Relaxed crystal structures

Nb4AlC2 (Cmcm), relaxed in r2SCAN+rVV10:
{"group": "Cmcm", "cell": {"a": 3.28, "b": 10.565, "c": 11.278}, "sites": [["Nb", "4a", 0, 0, 0], ["Nb", "4c", 0, 0.4148, 0.25], ["Nb", "8f", 0, 0.2631, 0.6072], ["Al", "4c", 0, 0.1068, 0.25], ["C", "8f", 0, 0.3638, 0.0608]]}

Nb4AlC3 (P63/mmc), relaxed in r2SCAN+rVV10:
{"group": "P6_3/mmc", "cell": {"a": 3.137, "c": 24.238}, "sites": [["Nb", "4e", 0, 0, 0.1571], ["Nb", "4f", "1/3", "2/3", 0.0551], ["Al", "2c", "1/3", "2/3", 0.25], ["C", "2a", 0, 0, 0], ["C", "4f", "1/3", "2/3", 0.6083]]}

Nb10C7 (C2/m), relaxed in r2SCAN+rVV10:
{"group": "C2/m", "cell": {"a": 5.459, "b": 15.624, "c": 5.472, "beta": 109.57}, "sites": [["Nb", "4i", 0.2362, 0, 0.7637], ["Nb", "8j", 0.2436, 0.304, 0.2682], ["Nb", "8j", 0.2491, 0.1023, 0.2405], ["C", "2a", 0, 0, 0], ["C", "4g", 0, 0.3993, 0], ["C", "4h", 0, 0.1012, 0.5], ["C", "4h", 0, 0.3005, 0.5]]}

Nb6C5 (C2/m), relaxed in r2SCAN+rVV10:
{"group": "C2/m", "cell": {"a": 5.479, "b": 9.472, "c": 5.469, "beta": 109.67}, "sites": [["Nb", "4i", 0.2362, 0, 0.7637], ["Nb", "8j", 0.2411, 0.1762, 0.2467], ["C", "2a", 0, 0, 0], ["C", "4g", 0, 0.333, 0], ["C", "4h", 0, 0.1646, 0.5]]}

Nb2Al (P42/mnm), relaxed in r2SCAN+rVV10:
{"group": "P4_2/mnm", "cell": {"a": 9.945, "c": 5.15}, "sites": [["Nb", "4f", 0.3961, 0.3961, 0], ["Nb", "8i", 0.1274, 0.465, 0], ["Nb", "8j", 0.1815, 0.1815, 0.2528], ["Al", "2a", 0, 0, 0], ["Al", "8i", 0.0669, 0.739, 0]]}

Nb5Al3 (I4/mcm), relaxed in r2SCAN+rVV10:
{"group": "I4/mcm", "cell": {"a": 10.407, "c": 5.051}, "sites": [["Nb", "4b", 0, 0.5, 0.25], ["Nb", "16k", 0.0752, 0.2212, 0], ["Al", "4a", 0, 0, 0.25], ["Al", "8h", 0.1661, 0.6661, 0]]}

Nb3AlC2 (P63/mmc), relaxed in r2SCAN+rVV10:
{"group": "P6_3/mmc", "cell": {"a": 3.107, "c": 19.195}, "sites": [["Nb", "2a", 0, 0, 0], ["Nb", "4f", "1/3", "2/3", 0.1336], ["Al", "2b", 0, 0, 0.25], ["C", "4f", "1/3", "2/3", 0.5688]]}
